Relaxed structures from a DFT study of C on Al's site next to Si on Al's site in Al2O3 (R-3c)

They can include metastable forms, forms that only their symmetry keeps from distorting, and reference structures, such as a clean host or a free molecule. Many lattices were held, and may come from another functional. Learned potentials proposed many of the starting structures, and made any amorphous part.

A supercell with the defect (74 Al, 1 C, 114 O and 1 Si atoms, charge +2), relaxed in r2SCAN:
190
Lattice="4.7596 10.9917 -4.3321 7.1393 -9.6178 -4.3321 -11.8989 -1.374 -4.3321" pbc="T T T"
Al -0.004 0.006 -11.06
Al 0.002 -2.748 -10.555
Al -2.385 1.386 -10.577
Al 2.382 1.364 -10.585
O -3.108 -5.388 -9.753
O -0.921 -4.128 -9.752
O 1.658 -2.858 -9.752
O -0.731 -1.259 -9.752
O 4.047 -1.255 -9.756
O -3.314 0.008 -9.756
O -0.729 1.265 -9.753
O -3.125 2.881 -9.758
O -3.095 -2.857 -9.735
O 1.456 -0.011 -9.734
O 6.234 0.011 -9.748
O 4.035 1.261 -9.747
O 1.652 2.847 -9.749
O -0.917 4.117 -9.75
O -3.065 5.399 -9.732
Al -4.748 -5.493 -8.912
Al -0.013 -5.502 -8.921
Al -2.375 -1.358 -8.921
Al 2.394 -1.385 -8.921
Al 7.149 -1.364 -8.906
Al -4.77 2.749 -8.906
Al 0 2.738 -8.911
Al 4.752 2.753 -8.909
Al -2.33 6.882 -8.879
Al -4.763 -8.237 -8.416
Al -2.355 -4.122 -8.413
Al 2.37 -4.103 -8.413
Al -4.761 -0.005 -8.425
Al -0.009 -0.021 -8.413
Al 4.759 0.004 -8.425
Al 9.529 0.015 -8.382
Al -2.368 4.123 -8.417
Al 2.376 4.111 -8.436
Al -4.748 8.229 -8.382
O -3.838 -9.631 -7.594
O -1.645 -8.369 -7.588
O -6.426 -8.338 -7.581
O -4.03 -6.763 -7.585
O 0.741 -6.737 -7.583
O -6.22 -5.49 -7.581
O -1.458 -5.532 -7.62
O 3.295 -5.48 -7.572
O -4.009 -4.234 -7.572
O 0.701 -4.156 -7.557
O 5.495 -4.234 -7.585
O -1.566 -2.651 -7.557
O -6.408 -2.647 -7.573
O 3.142 -2.621 -7.621
O 7.882 -2.633 -7.594
O -3.82 -1.394 -7.583
O 0.871 -1.439 -7.558
O 5.693 -1.364 -7.587
O 10.443 -1.371 -7.571
O -6.415 -0.124 -7.582
O -1.678 -0.093 -7.621
O 3.087 -0.115 -7.583
O 7.877 -0.107 -7.585
O -4.042 1.488 -7.587
O 0.721 1.469 -7.572
O 5.483 1.497 -7.582
O 10.243 1.502 -7.573
O -6.223 2.75 -7.585
O -1.458 2.751 -7.585
O 3.295 2.752 -7.573
O 8.044 2.775 -7.58
O -4.038 4.018 -7.594
O 0.738 4.011 -7.58
O 5.466 4.046 -7.575
O -6.411 5.605 -7.572
O -1.624 5.613 -7.581
O 3.121 5.645 -7.594
O -3.816 6.867 -7.573
O 1.029 6.911 -7.567
O -6.406 8.131 -7.571
O -1.615 8.135 -7.581
O -4.027 9.72 -7.585
Al -2.377 -6.888 -6.756
Al 4.776 -2.739 -6.756
Al -2.393 1.381 -6.756
Al -7.136 -6.862 -6.741
Al 2.388 -6.858 -6.738
Al -4.75 -2.76 -6.738
Al 9.518 -2.757 -6.727
Al -7.145 1.363 -6.741
Al 2.368 1.372 -6.738
Al 7.136 1.385 -6.741
Al 4.694 5.442 -6.674
Al -4.749 5.497 -6.727
Al 0.009 5.49 -6.741
Al -2.365 9.616 -6.741
Si 0.002 -2.749 -6.568
Al 2.368 -9.595 -6.252
Al -4.753 -5.506 -6.261
Al -0.007 -5.505 -6.287
Al 4.768 -5.488 -6.261
Al -7.11 -1.375 -6.252
Al -2.381 -1.362 -6.287
Al 2.394 -1.378 -6.287
Al 7.15 -1.369 -6.252
Al -0.009 2.748 -6.261
Al 4.748 2.724 -6.252
Al -4.766 2.752 -6.252
Al -9.524 2.735 -6.245
Al 2.339 6.798 -6.182
Al -2.364 6.869 -6.245
Al 7.224 6.867 -6.182
O -0.753 -4.018 -5.568
O 1.479 -2.768 -5.567
O -0.72 -1.46 -5.568
O 4.031 -9.707 -5.403
O 1.643 -8.105 -5.414
O 6.379 -8.104 -5.399
O -0.926 -6.869 -5.418
O 3.819 -6.835 -5.401
O -3.102 -5.627 -5.424
O 1.618 -5.559 -5.381
O 6.414 -5.603 -5.417
O -5.446 -4.011 -5.402
O 4.047 -3.998 -5.425
O -8.039 -2.758 -5.403
O -3.24 -2.742 -5.38
O 6.231 -2.743 -5.418
O -10.26 -1.529 -5.448
O -5.457 -1.492 -5.415
O 4.034 -1.492 -5.419
O -7.864 0.093 -5.416
O -3.102 0.115 -5.419
O 1.629 0.055 -5.38
O 6.412 0.113 -5.415
O -10.449 1.347 -5.426
O -5.681 1.372 -5.415
O -0.939 1.379 -5.425
O 3.82 1.351 -5.415
O -7.866 2.62 -5.424
O -3.117 2.642 -5.418
O 1.632 2.6 -5.401
O 6.396 2.643 -5.416
O -5.494 4.241 -5.403
O -0.732 4.232 -5.417
O 4.013 4.22 -5.403
O -3.296 5.496 -5.421
O 1.453 5.452 -5.4
O 6.189 5.529 -5.448
O -0.699 6.762 -5.426
O 4.002 6.76 -5.392
O 6.426 8.326 -5.392
O 1.697 8.364 -5.448
O 3.857 9.643 -5.392
Al -2.314 -4.166 -4.671
Al 2.388 -4.046 -4.671
Al -0.067 -0.034 -4.671
Al -9.512 -0.012 -4.574
Al -4.748 0.005 -4.577
Al 4.762 -0.012 -4.577
Al -2.385 4.127 -4.58
Al 4.727 -8.21 -4.547
Al 2.369 4.074 -4.547
Al 4.762 8.243 -4.508
Al 2.352 -6.832 -4.086
Al -4.709 -2.742 -4.086
Al 4.773 -2.748 -4.104
Al 2.364 1.328 -4.086
Al -7.132 1.373 -4.093
Al -2.384 1.383 -4.104
Al -0.001 5.486 -4.085
Al 4.744 5.494 -4.05
O 3.072 -2.871 -3.262
O -1.427 -0.028 -3.262
O 3.022 -5.315 -3.234
O 0.658 -3.872 -3.214
O -1.299 -2.755 -3.214
C 0.002 -2.748 -3.234
O 0.647 -1.618 -3.214
O -3.985 -1.26 -3.244
O -6.201 0 -3.249
O 3.286 -0.04 -3.244
O 0.715 1.151 -3.234
O -4.02 1.267 -3.241
O 3.097 2.828 -3.248
O -1.651 2.852 -3.249
O 0.917 4.097 -3.249
O 3.099 5.369 -3.241
Al -0.006 2.744 -2.409
Al 2.462 -1.407 -2.342
Al -2.39 -1.289 -2.342
Al -0.038 0.072 -1.85
